Relaxed structures: R-3c RhF3(01-12) on R-3c InBO3(10-11)

2 cells of RhF3(01-12) on 2 of InBO3(10-11), with [2-1-10] along [1-210]; the film is strained by +0.5% and +0.1% in the plane and +0.0% along its normal. The learned potential PET-MAD placed the film on the substrate, for up to three pairs of terminations. DFT then relaxed up to 6 Å on each side of the interface, with the rest of the substrate held and the rest of the film rigid, and the same atoms of each slab alone.

The interface (18 B, 84 F, 18 In, 54 O and 28 Rh atoms), relaxed in r2SCAN+rVV10:
202
Lattice="4.8395 0 0 0 10.667 0 0 0 57.6" pbc="T T F"
O 3.029 3.957 7.079
In 4.796 3.053 7.545
O 0.919 1.245 7.555
O 3.632 0.132 7.83
B 2.445 4.604 8.127
O 1.051 4.757 8.093
B 0.056 0.301 8.206
O 1.674 7.464 9.082
In 2.385 0.912 9.267
O 3.963 2.39 9.347
O 3.134 5.032 9.257
In 0.022 6.297 9.339
O 0.652 10.384 9.324
O 1.318 2.636 10.235
B 2.347 7.858 10.177
O 3.741 7.917 10.157
B 4.793 2.643 10.395
O 3.13 0.142 11.139
O 0.696 5.425 11.158
In 4.831 9.472 11.209
In 2.427 4.175 11.276
O 1.717 8.205 11.379
O 4.181 2.99 11.561
O 1.047 0.439 12.255
B 2.423 0.433 12.291
B 0.005 5.762 12.302
O 3.47 5.796 12.255
O 1.731 3.335 13.163
O 4.151 8.669 13.163
In 0 2.04 13.303
In 2.42 7.373 13.303
O 3.109 0.745 13.443
O 0.689 6.078 13.443
B 2.42 3.648 14.314
O 3.798 3.648 14.314
B 0 8.981 14.314
O 1.378 8.981 14.314
O 0.689 1.217 15.185
O 3.109 6.551 15.185
In 0 5.256 15.325
In 2.42 10.589 15.325
O 1.731 3.96 15.466
O 4.151 9.294 15.466
B 0 1.53 16.337
O 3.462 1.53 16.337
O 1.042 6.864 16.337
B 2.42 6.864 16.337
O 4.151 4.433 17.207
O 1.731 9.767 17.207
In 2.42 3.138 17.348
In 0 8.471 17.348
O 0.689 1.843 17.488
O 3.109 7.176 17.488
B 0 4.746 18.359
O 1.378 4.746 18.359
B 2.42 10.079 18.359
O 3.798 10.079 18.359
O 3.109 2.315 19.23
O 0.689 7.649 19.23
In 0 1.02 19.37
In 2.42 6.354 19.37
O 4.151 5.058 19.511
O 1.731 10.392 19.511
O 1.039 2.639 20.415
B 2.429 2.636 20.393
B 0.021 7.93 20.399
O 3.489 7.908 20.398
O 4.05 0.187 21.178
O 1.826 5.515 21.281
In 2.43 9.526 21.344
In 4.833 4.26 21.408
O 0.753 8.242 21.523
O 3.088 2.93 21.558
O 1.227 0.387 22.341
B 4.677 0.489 22.374
B 2.544 5.892 22.392
O 3.892 5.804 22.538
O 3.336 8.69 23.124
In 2.216 1.837 23.363
O 4.034 0.886 23.478
O 0.603 3.484 23.486
O 1.815 6.293 23.53
In 0.35 7.884 23.615
O 3.157 3.449 24.336
B 2.868 8.981 24.41
B 4.497 3.509 24.486
O 1.576 9.215 24.595
In 1.831 4.871 24.987
F 1.132 1.398 25.32
O 3.905 8.823 25.327
O 0.134 3.901 25.724
F 0.576 6.51 25.736
F 3.1 0.41 26.601
F 2.977 5.697 26.734
F 2.383 3.132 26.832
F 2.027 8.485 27.008
Rh 1.521 1.379 27.247
Rh 3.77 9.335 27.23
Rh 4.011 4.042 27.456
Rh 1.375 6.752 27.535
F 0.601 10.358 27.682
F 4.774 2.333 27.978
F 4.547 7.651 28.016
F 0.752 4.975 28.121
F 2.23 1.524 29.134
F 3.079 4.231 29.203
F 2.317 6.944 29.234
F 3.157 9.676 29.156
F 4.702 0.863 30.34
F 0.673 3.522 30.359
F 4.705 6.197 30.372
F 0.692 8.866 30.353
Rh 1.476 1.812 30.956
Rh 3.902 4.486 30.982
Rh 1.484 7.167 30.994
Rh 3.908 9.832 30.96
F 2.282 0.119 31.581
F 3.102 2.787 31.587
F 2.282 5.452 31.581
F 3.102 8.121 31.587
F 0.646 2.047 32.752
F 4.74 4.716 32.751
F 0.646 7.38 32.752
F 4.74 10.05 32.751
F 3.104 1.31 33.917
F 2.286 3.975 33.913
F 3.104 6.643 33.917
F 2.286 9.309 33.913
Rh 1.484 2.275 34.532
Rh 3.903 4.941 34.532
Rh 1.484 7.608 34.532
Rh 3.903 10.275 34.532
F 0.682 0.573 35.15
F 4.702 3.238 35.143
F 0.682 5.906 35.15
F 4.702 8.572 35.143
F 2.32 2.502 36.313
F 3.066 5.166 36.314
F 2.32 7.835 36.313
F 3.066 10.499 36.314
F 4.706 1.761 37.476
F 0.684 4.429 37.48
F 4.706 7.094 37.476
F 0.684 9.762 37.48
Rh 3.904 0.06 38.095
Rh 1.483 2.727 38.095
Rh 3.904 5.394 38.095
Rh 1.483 8.06 38.095
F 2.282 1.024 38.706
F 3.102 3.692 38.712
F 2.282 6.357 38.706
F 3.102 9.025 38.712
F 4.74 0.287 39.876
F 0.646 2.951 39.877
F 4.74 5.621 39.876
F 0.646 8.285 39.877
F 3.104 2.214 41.042
F 2.286 4.88 41.039
F 3.104 7.548 41.042
F 2.286 10.213 41.039
Rh 3.903 0.512 41.658
Rh 1.484 3.179 41.658
Rh 3.903 5.846 41.658
Rh 1.484 8.512 41.658
F 0.682 1.477 42.275
F 4.702 4.143 42.269
F 0.682 6.811 42.275
F 4.702 9.476 42.269
F 3.066 0.737 43.44
F 2.32 3.406 43.439
F 3.066 6.07 43.44
F 2.32 8.74 43.439
F 0.684 0 44.605
F 4.706 2.665 44.601
F 0.684 5.333 44.605
F 4.706 7.999 44.601
Rh 3.9 0.964 45.223
Rh 1.48 3.63 45.218
Rh 3.9 6.297 45.223
Rh 1.48 8.963 45.218
F 2.281 1.928 45.829
F 3.095 4.594 45.831
F 2.281 7.261 45.829
F 3.095 9.927 45.831
F 4.756 1.19 47.002
F 0.679 3.858 46.998
F 4.756 6.523 47.002
F 0.679 9.191 46.998
F 2.359 0.454 48.197
F 3.178 3.114 48.196
F 2.359 5.787 48.197
F 3.178 8.447 48.196
Rh 3.998 1.404 48.802
Rh 1.572 4.082 48.805
Rh 3.998 6.737 48.802
Rh 1.572 9.416 48.805
F 4.828 5.065 49.446
F 4.828 10.399 49.446
F 0.751 2.396 49.465
F 0.751 7.73 49.465
F 2.343 4.324 50.497
F 2.343 9.657 50.497

The strained slab of R-3c RhF3(01-12) alone (84 F and 28 Rh atoms), relaxed in r2SCAN+rVV10:
112
Lattice="4.8395 0 0 0 10.667 0 0 0 38.4" pbc="T T F"
F 0.588 1.136 6.82
F 0.589 6.47 6.82
F 2.971 0.383 7.863
F 2.223 3.062 7.858
F 2.971 5.717 7.863
F 2.222 8.396 7.858
Rh 1.391 1.38 8.503
Rh 3.803 4.056 8.521
Rh 1.391 6.714 8.504
Rh 3.804 9.389 8.521
F 4.633 2.362 9.137
F 0.595 5.013 9.118
F 4.633 7.695 9.137
F 0.595 10.346 9.118
F 2.301 1.605 10.308
F 3.045 4.263 10.301
F 2.302 6.938 10.309
F 3.045 9.596 10.3
F 4.705 0.868 11.472
F 0.688 3.538 11.475
F 4.705 6.202 11.472
F 0.688 8.871 11.475
Rh 1.488 1.829 12.079
Rh 3.908 4.495 12.076
Rh 1.488 7.162 12.079
Rh 3.908 9.829 12.076
F 2.282 0.124 12.687
F 3.102 2.792 12.694
F 2.282 5.457 12.687
F 3.102 8.126 12.694
F 0.646 2.052 13.858
F 4.74 4.721 13.857
F 0.646 7.385 13.858
F 4.74 10.055 13.857
F 3.104 1.315 15.023
F 2.286 3.98 15.02
F 3.104 6.648 15.023
F 2.286 9.314 15.02
Rh 1.484 2.28 15.639
Rh 3.903 4.946 15.639
Rh 1.484 7.613 15.639
Rh 3.903 10.28 15.639
F 4.702 3.243 16.25
F 4.702 8.576 16.25
F 0.682 0.578 16.256
F 0.682 5.911 16.256
F 2.32 2.506 17.42
F 3.065 5.171 17.421
F 2.32 7.84 17.42
F 3.065 10.504 17.421
F 4.706 1.766 18.583
F 0.684 4.434 18.586
F 4.706 7.099 18.583
F 0.684 9.767 18.586
Rh 3.904 0.065 19.201
Rh 1.483 2.732 19.201
Rh 3.904 5.399 19.201
Rh 1.483 8.065 19.201
F 2.282 1.028 19.812
F 3.102 3.697 19.819
F 2.282 6.362 19.812
F 3.102 9.03 19.819
F 4.74 0.292 20.983
F 0.646 2.956 20.983
F 4.74 5.626 20.983
F 0.646 8.29 20.983
F 3.104 2.219 22.149
F 2.286 4.885 22.145
F 3.104 7.553 22.149
F 2.286 10.218 22.145
Rh 3.903 0.517 22.764
Rh 1.484 3.184 22.764
Rh 3.903 5.851 22.764
Rh 1.484 8.517 22.764
F 0.682 1.482 23.382
F 4.702 4.147 23.375
F 0.682 6.816 23.382
F 4.702 9.481 23.375
F 3.065 0.742 24.546
F 2.32 3.411 24.545
F 3.065 6.075 24.546
F 2.32 8.745 24.545
F 0.684 0.005 25.711
F 4.706 2.67 25.708
F 0.684 5.338 25.711
F 4.706 8.004 25.708
Rh 3.9 0.969 26.33
Rh 1.48 3.635 26.324
Rh 3.9 6.302 26.33
Rh 1.48 8.968 26.324
F 2.281 1.933 26.936
F 3.095 4.599 26.938
F 2.281 7.266 26.936
F 3.095 9.932 26.938
F 4.756 1.195 28.109
F 0.679 3.862 28.104
F 4.756 6.528 28.109
F 0.679 9.196 28.104
F 2.359 0.458 29.303
F 3.178 3.119 29.302
F 2.359 5.792 29.303
F 3.178 8.452 29.302
Rh 3.998 1.409 29.908
Rh 1.572 4.087 29.912
Rh 3.998 6.742 29.908
Rh 1.572 9.421 29.912
F 0.751 2.401 30.572
F 4.827 5.07 30.552
F 0.751 7.735 30.572
F 4.827 10.403 30.552
F 2.343 4.329 31.604
F 2.343 9.662 31.604
